Relaxed surfaces of LiZr3Co8 (R3m)

Miller indices refer to the conventional cell with roughly a = 4.8 Å, c = 23.8 Å. A slab's termination, or an adsorbate's site, needn't be the most stable one. Unless it was free, the lattice is the bulk crystal's, which may come from another functional.

A (11-29) slab (48 Co, 6 Li and 18 Zr atoms, net moment 58.1 μB), relaxed in r2SCAN with the first 29 atoms held:
72
Lattice="8.4097 0 0 -1.4016 10.7589 0 0 0 25.7544" pbc="T T F"
Li 2.803 5.83 10.935
Co 5.604 2.43 11.107
Co 0.704 7.801 11.092
Co 4.909 7.794 11.1
Zr 7.008 9.567 11.074
Co 1.402 10.083 11.549
Zr 4.205 10.465 11.899
Co 3.505 1.61 11.999
Co 7.71 1.607 12.002
Co 7.002 6.976 11.989
Zr 1.402 3.608 12.19
Co 4.205 3.881 12.441
Li 7.008 4.186 12.722
Co 1.4 0.787 12.894
Co 0.704 6.151 12.887
Co 4.909 6.158 12.879
Zr 2.803 7.924 12.861
Co 5.606 8.44 13.336
Zr 0 8.821 13.686
Co 2.797 5.333 13.776
Co 2.103 10.723 13.789
Co 6.308 10.726 13.786
Zr 5.606 1.965 13.977
Co 0 2.238 14.228
Li 2.803 2.543 14.509
Zr 7.008 6.28 14.648
Co 0.704 4.515 14.666
Co 4.909 4.508 14.673
Co 4.203 9.903 14.681
Co 6.51 0.551 7.57
Zr 0.191 2.52 7.585
Co 2.033 0.608 7.758
Co 2.881 2.715 8.069
Zr 5.587 3.035 8.319
Co 7.656 4.846 8.493
Co 3.523 4.968 8.536
Co 7.053 10.351 8.51
Zr 1.41 6.847 8.666
Li 6.832 7.563 8.784
Co 4.143 7.133 8.941
Zr 4.243 0.338 9.182
Co 1.411 4.153 9.322
Co 0.643 9.413 9.314
Co 4.951 9.428 9.262
Co 7.019 1.059 9.702
Zr 1.469 1.394 10.13
Co 3.542 3.29 10.244
Co 7.715 3.278 10.241
Co 2.775 8.615 10.151
Zr 5.588 5.25 10.442
Co -0.024 5.556 10.64
Co 1.37 6.738 15.134
Zr 4.178 7.134 15.412
Co 7.045 3.699 15.648
Co 2.082 9.094 15.601
Co 6.274 9.135 15.554
Zr 1.361 0.311 15.73
Co 4.176 0.616 16.103
Co 4.887 2.89 16.439
Co 0.762 2.933 16.462
Co 0.001 8.193 16.455
Li 7.03 1.238 16.627
Zr 2.803 4.654 16.581
Co 5.587 5.082 16.929
Co 6.312 7.281 17.198
Co 2.683 1.944 17.255
Co 2.007 7.35 17.334
Zr 4.163 9.436 17.329
Zr -0.187 5.451 17.374
Co 6.96 9.518 17.642
Co 4.134 6.798 17.889
Li 1.21 9.899 18.225

A (11-20) slab (40 Co, 5 Li and 15 Zr atoms, net moment 48 μB), relaxed in r2SCAN:
60
Lattice="8.4006 0 0 -2.8063 7.9277 0 0 0 27.1486" pbc="T T F"
Co 0.65 2.634 7.614
Co 5.019 2.47 7.681
Li 8.169 0.139 8.508
Zr 2.766 0.87 8.631
Zr 2.852 4.019 8.666
Co 7.047 2.548 8.806
Co 0.092 4.532 8.849
Co 5.571 0.525 8.913
Zr 5.854 5.025 8.861
Co 1.513 6.402 8.919
Co 3.63 6.449 9.831
Co 0.841 2.403 9.859
Co -0.647 6.515 9.855
Co 4.943 2.584 9.952
Co 1.489 0.502 11.097
Co 2.875 2.51 11.084
Co 4.295 4.514 11.132
Co 5.685 6.466 11.121
Zr 4.28 0.046 11.178
Zr 7.213 1.013 11.19
Li -1.353 3.92 11.191
Zr 1.322 4.909 11.178
Co 0.796 2.482 12.346
Co 4.986 2.5 12.371
Co 3.589 6.444 12.364
Co -0.643 6.463 12.374
Co 5.693 0.508 13.574
Zr 2.67 0.96 13.574
Co 7.089 2.478 13.574
Zr 2.938 3.983 13.574
Co 0.078 4.472 13.574
Zr 5.824 4.99 13.574
Co 1.47 6.459 13.574
Li -2.79 7.888 13.574
Co 0.796 2.482 14.803
Co 4.986 2.5 14.778
Co 3.589 6.444 14.784
Co -0.643 6.463 14.775
Zr 4.28 0.046 15.971
Zr 7.213 1.013 15.959
Li -1.353 3.92 15.958
Co 4.295 4.514 16.017
Zr 1.322 4.909 15.97
Co 5.685 6.466 16.028
Co 1.489 0.502 16.052
Co 2.875 2.51 16.065
Co 4.943 2.584 17.196
Co 0.841 2.403 17.29
Co 3.63 6.449 17.317
Co -0.647 6.515 17.293
Co 5.571 0.525 18.236
Co 1.513 6.402 18.23
Co 7.047 2.548 18.343
Co 0.092 4.532 18.3
Zr 5.854 5.025 18.287
Zr 2.766 0.87 18.517
Zr 2.852 4.019 18.483
Li 8.169 0.139 18.64
Co 5.019 2.47 19.467
Co 0.65 2.634 19.534

A (02-27) slab (48 Co, 6 Li and 18 Zr atoms, net moment 58.7 μB), relaxed in r2SCAN with the first 29 atoms held:
72
Lattice="4.8553 0 0 2.4277 18.6309 0 0 0 25.3462" pbc="T T F"
Co 1.216 2.122 10.631
Co 3.64 2.122 10.631
Co 2.428 11.436 10.634
Li 2.428 14.203 10.697
Co 2.428 4.166 11.075
Co 1.209 6.213 11.515
Co 3.647 6.213 11.515
Zr 4.855 12.797 11.475
Co 4.855 15.524 11.522
Zr 4.855 18.397 11.646
Co 4.855 8.272 11.969
Zr 2.428 16.622 12.195
Co 4.855 1.013 12.421
Co 3.64 10.33 12.419
Co 6.071 10.33 12.419
Li 4.855 3.78 12.484
Co 2.428 12.375 12.862
Zr 2.428 2.374 13.262
Co 2.428 5.102 13.31
Co 3.647 14.422 13.302
Co 6.064 14.422 13.302
Zr 2.428 7.974 13.433
Co 4.855 16.48 13.756
Zr 4.855 6.199 13.983
Co 4.855 9.222 14.209
Co 3.64 18.539 14.206
Co 6.071 18.539 14.206
Li 4.855 11.989 14.272
Co 4.855 1.952 14.649
Co 4.858 6.437 7.654
Co 2.426 17.892 7.946
Zr 2.425 15.076 8.009
Co 3.639 8.55 8.087
Co 1.212 8.55 8.091
Zr 4.855 1.893 8.16
Co 2.427 10.669 8.405
Zr 4.856 18.525 8.482
Li 2.428 6.005 8.713
Co 2.428 3.091 8.875
Co 3.648 12.688 8.866
Co 6.06 12.688 8.865
Co 4.854 14.645 9.292
Zr 4.855 10.315 9.625
Co 4.853 7.316 9.728
Co 3.623 16.62 9.726
Co 6.088 16.62 9.725
Zr 4.856 4.548 9.757
Co 4.855 0.079 10.192
Zr 2.427 8.497 10.45
Co 1.221 4.011 15.117
Co 3.635 4.011 15.117
Zr 2.428 10.534 15.076
Co 2.428 13.305 15.068
Zr 2.428 16.167 15.19
Co 2.428 6.028 15.538
Zr 4.856 14.384 15.947
Li 2.429 1.607 15.956
Co 1.226 8.087 16.034
Co 3.631 8.087 16.034
Co 4.856 17.541 16.013
Co 4.856 10.107 16.43
Zr 4.856 0.253 16.687
Co 4.855 3.047 16.847
Co 3.624 12.087 16.824
Co 6.089 12.089 16.824
Zr 4.856 5.868 17.056
Co 2.428 14.121 17.314
Co 3.658 16.224 17.494
Co 6.053 16.231 17.496
Zr 2.428 3.894 17.555
Co 2.429 6.761 17.716
Li 2.428 9.756 17.984

A (1 0 -1 10) slab (40 Co, 5 Li and 15 Zr atoms, net moment 48.3 μB), relaxed in r2SCAN with the first 22 atoms held:
60
Lattice="4.8553 0 0 0 16.0986 0 0 0 24.6836" pbc="T T F"
Co 2.428 2.227 10.978
Co 0 10.281 10.962
Zr 0 14.727 11.637
Zr 2.428 6.516 11.923
Co 2.428 0.031 12.003
Co 1.219 4.05 12.008
Co 3.636 4.05 12.008
Co 0 8.081 12.002
Co 1.212 12.109 11.995
Co 3.643 12.109 11.995
Zr 2.428 9.556 12.24
Li 0 1.455 12.332
Co 0 5.888 13.047
Co 2.428 13.942 13.031
Zr 2.428 2.289 13.705
Zr 0 10.177 13.992
Co 0 3.692 14.072
Co 1.209 7.711 14.077
Co 3.647 7.711 14.077
Co 2.428 11.742 14.07
Co 1.216 15.769 14.063
Co 3.64 15.769 14.063
Zr 0 7.346 7.645
Zr 2.428 15.217 7.687
Co 0 0.742 7.911
Co 2.428 8.793 7.946
Co 1.272 12.808 7.892
Co 3.583 12.808 7.892
Li 0 10.378 7.962
Zr 2.428 2.213 8.062
Co 1.154 4.741 8.055
Co 3.701 4.741 8.055
Co 0 14.616 8.829
Co 2.428 6.633 8.858
Zr 2.428 11.071 9.608
Co 1.243 0.369 9.883
Co 3.613 0.369 9.883
Zr 0 2.838 9.86
Co 1.201 8.456 9.898
Co 3.654 8.456 9.898
Co 0 12.43 9.925
Co 2.428 4.405 9.966
Zr 0 5.875 10.209
Li 2.428 13.913 10.237
Li 2.428 5.086 14.342
Zr 0 13.239 14.266
Co 0 1.496 15.145
Co 2.428 9.476 15.216
Zr 0 5.843 15.754
Zr 2.428 13.942 16
Co 1.196 3.319 16.119
Co 3.659 3.319 16.119
Co 2.428 7.219 16.087
Co 1.205 11.314 16.073
Co 3.65 11.314 16.073
Co 0 15.486 16.179
Zr 2.428 0.939 16.469
Li 0 8.842 16.727
Co 0 13.292 16.799
Co 2.428 5.141 16.93

A (11-29) slab (48 Co, 6 Li and 18 Zr atoms, net moment 58.2 μB), relaxed in r2SCAN with the first 27 atoms held:
72
Lattice="8.4097 0 0 -1.4016 10.7589 0 0 0 25.4408" pbc="T T F"
Co 4.205 7.168 10.793
Li 7.008 7.473 11.074
Zr 4.205 0.451 11.213
Co 1.4 4.074 11.246
Co 0.704 9.438 11.239
Co 4.909 9.445 11.231
Co 7.008 0.968 11.688
Zr 1.402 1.349 12.038
Co 3.505 3.251 12.141
Co 7.71 3.253 12.138
Co 2.797 8.62 12.128
Zr 5.606 5.251 12.329
Co 0 5.525 12.58
Li 2.803 5.83 12.861
Co 5.604 2.43 13.033
Co 0.704 7.801 13.018
Co 4.909 7.794 13.026
Zr 7.008 9.567 13
Co 1.402 10.083 13.475
Zr 4.205 10.465 13.825
Co 3.505 1.61 13.925
Co 7.71 1.607 13.928
Co 7.002 6.976 13.915
Zr 1.402 3.608 14.116
Co 4.205 3.881 14.367
Li 7.008 4.186 14.648
Zr 2.803 7.924 14.787
Li -1.106 10.675 7.357
Co 2.234 2.237 7.704
Zr 4.227 4.246 7.789
Co 1.199 7.304 7.756
Co 6.395 1.999 7.883
Co 6.918 4.232 8.247
Zr 1.179 4.748 8.282
Co 4.218 1.258 8.648
Co 3.198 6.51 8.613
Co -0.807 6.568 8.629
Zr 5.501 8.324 8.795
Li 2.628 9.265 8.919
Co -0.065 8.808 9.044
Co 6.298 0.242 9.361
Co 2.115 0.287 9.365
Zr 0.096 2.083 9.417
Co 5.535 5.73 9.477
Co 2.813 2.699 9.84
Zr 5.632 2.993 10.236
Co 6.963 10.265 10.254
Co 3.474 4.929 10.397
Co 7.726 4.913 10.388
Zr 1.388 6.893 10.559
Co 1.362 0.829 14.792
Co 0.67 6.138 14.81
Co 4.919 6.162 14.841
Co 5.582 8.376 15.268
Zr -0.027 8.785 15.577
Co 3.423 0.042 15.72
Co 6.259 10.74 15.673
Co 2.84 5.353 15.786
Zr 5.624 1.889 15.93
Co -0.015 2.367 16.165
Co 0.725 4.529 16.587
Co 4.957 4.547 16.596
Co 4.193 9.808 16.585
Li 2.847 2.836 16.698
Zr 7.023 6.225 16.666
Co 1.359 6.752 17.03
Co 2.023 8.903 17.234
Co 6.321 9.009 17.336
Zr 1.121 0.478 17.387
Co 6.882 3.606 17.407
Zr 4.085 7.107 17.433
Co 4.062 0.309 17.822

A (20-25) slab (48 Co, 6 Li and 18 Zr atoms, net moment 57.3 μB), relaxed in r2SCAN with the first 27 atoms held:
72
Lattice="4.8553 0 0 -2.4277 17.3194 0 0 0 26.5438" pbc="T T F"
Co -1.209 10.084 11.345
Co 1.209 10.084 11.345
Co 2.428 1.428 11.353
Zr 0 7.659 11.655
Co 2.428 3.811 11.825
Li 0 0.001 11.978
Co 2.428 6.196 12.305
Co -1.212 14.855 12.302
Co 1.212 14.855 12.302
Zr 0 12.113 12.75
Co 2.428 8.565 12.787
Zr 0 4.852 12.897
Co 1.219 2.275 13.268
Co 3.636 2.275 13.268
Co 2.428 10.938 13.276
Zr 0 17.169 13.578
Co 2.428 13.322 13.748
Li 0 9.511 13.901
Co 1.216 7.046 14.224
Co 3.64 7.046 14.224
Co 2.428 15.707 14.227
Co 0 0.756 14.709
Zr 2.428 4.304 14.672
Zr 0 14.363 14.82
Co 0 3.129 15.199
Co -1.219 11.785 15.19
Co 1.219 11.785 15.19
Co 1.286 8.316 7.574
Co 3.57 8.316 7.574
Li 0 15.903 7.909
Zr 2.428 5.948 7.96
Co 0 2.224 8.184
Co 0 4.501 8.47
Co -1.27 13.184 8.624
Co 1.27 13.184 8.624
Zr 2.428 10.485 8.721
Co 0 6.831 8.933
Zr 2.428 3.008 8.964
Co 1.219 0.548 9.404
Co 3.636 0.548 9.404
Co 0 9.297 9.372
Co 0 11.574 9.821
Zr 2.428 15.501 9.827
Li 2.428 7.907 10.071
Co 1.223 5.336 10.375
Co 3.632 5.336 10.375
Co 0 14.043 10.359
Zr 0 2.621 10.78
Co 0 16.39 10.827
Zr 2.428 12.621 10.937
Zr 2.428 9.38 15.52
Co 0 5.519 15.726
Li 2.428 1.68 15.784
Co 0 7.892 16.127
Co -1.234 16.521 16.176
Co 1.234 16.521 16.176
Zr 2.428 13.807 16.563
Zr 2.428 6.5 16.74
Co 0 10.328 16.685
Co 0 12.692 17.126
Co 1.184 3.974 17.169
Co 3.672 3.974 17.169
Zr 0 1.542 17.359
Co 0 14.977 17.635
Co 1.268 8.648 17.889
Co 3.588 8.648 17.889
Co 2.428 0.076 18.009
Li 2.428 11.146 18.051
Co 2.428 2.334 18.401
Zr 0 6.092 18.523
Zr 2.428 16.066 18.561
Co 2.428 4.918 18.871
